Relaxed surfaces of GaSbTeZn (Pmn21)

Miller indices refer to the conventional cell with roughly a = 4.3 Å, b = 8.6 Å, c = 6.1 Å. A slab's termination, or an adsorbate's site, needn't be the most stable one. Unless it was free, the lattice is the bulk crystal's, which may come from another functional.

A (010) slab (4 Ga, 4 Sb, 4 Te and 4 Zn atoms), relaxed in r2SCAN+rVV10:
16
Lattice="4.3031 0 0 0 6.0998 0 0 0 29.4161" pbc="T T F"
Te 0 1.417 6.977
Zn 2.152 2.716 7.668
Ga 0 0.116 9.31
Sb 2.152 4.699 9.3
Ga 2.152 3.142 11.425
Sb 0 1.622 11.479
Zn 0 0.051 13.553
Te 2.152 4.6 13.664
Te 0 1.55 15.752
Zn 2.152 3.101 15.863
Sb 2.152 4.672 17.937
Ga 0 0.092 17.991
Sb 0 1.649 20.116
Ga 2.152 3.166 20.106
Zn 0 5.766 21.748
Te 2.152 4.467 22.439
